Relaxed point defects in AgP2Rb5 (P63/mmc)

Each is one defect in a periodic cell, named by the atoms that it adds and removes. Nearby atoms may have rearranged, and its site needn't be the most stable one. Unless it was free, the lattice is the bulk crystal's, which may come from another functional.

One Ag vacancy (Ag7P16Rb40, net moment 1 μB), relaxed in r2SCAN:
63
Lattice="-11.8624 0 0 5.9312 -10.2731 0 0 0 19.3851" pbc="T T T"
Rb 0 -3.424 0.932
Rb -2.885 -8.607 0.994
Rb 2.885 -8.607 0.994
Rb -5.931 -3.332 0.994
P 0 -6.84 2.418
P -8.904 -1.717 2.418
P -2.958 -1.717 2.418
P -5.931 -6.849 2.492
Rb -2.919 -5.11 2.675
Rb 2.919 -5.11 2.675
Rb 0 -0.054 2.675
Rb -5.931 0 3.011
Rb -3.459 -8.276 4.846
Rb 3.459 -8.276 4.846
Ag 0 -6.886 4.846
Rb -5.931 -3.994 4.846
Rb 0 -3.424 4.846
Ag -8.865 -1.694 4.846
Ag -2.998 -1.694 4.846
Rb -5.931 0 6.682
Rb -2.919 -5.11 7.017
Rb 2.919 -5.11 7.017
Rb 0 -0.054 7.017
P -5.931 -6.849 7.2
P 0 -6.84 7.275
P -8.904 -1.717 7.275
P -2.958 -1.717 7.275
Rb -2.885 -8.607 8.699
Rb 2.885 -8.607 8.699
Rb -5.931 -3.332 8.699
Rb 0 -3.424 8.76
Rb -5.931 -6.849 10.612
Rb 0 -6.855 10.661
Rb -8.891 -1.709 10.661
Rb -2.971 -1.709 10.661
P -2.962 -8.563 12.113
P 2.962 -8.563 12.113
P -5.931 -3.421 12.113
P 0 -3.424 12.117
Rb -5.931 -10.266 12.485
Rb -8.891 -5.14 12.485
Rb -2.972 -5.14 12.485
Rb -5.931 0 12.49
Ag -2.966 -8.561 14.539
Ag 2.966 -8.561 14.539
Rb -5.931 -6.849 14.539
Rb 0 -6.845 14.539
Ag -5.931 -3.425 14.539
Ag 0 -3.424 14.539
Rb -8.9 -1.714 14.539
Rb -2.962 -1.714 14.539
Rb -5.931 -10.266 16.593
Rb -8.891 -5.14 16.593
Rb -2.972 -5.14 16.593
Rb -5.931 0 16.587
P -2.962 -8.563 16.964
P 2.962 -8.563 16.964
P -5.931 -3.421 16.964
P 0 -3.424 16.961
Rb 0 -6.855 18.416
Rb -8.891 -1.709 18.416
Rb -2.971 -1.709 18.416
Rb -5.931 -6.849 18.465
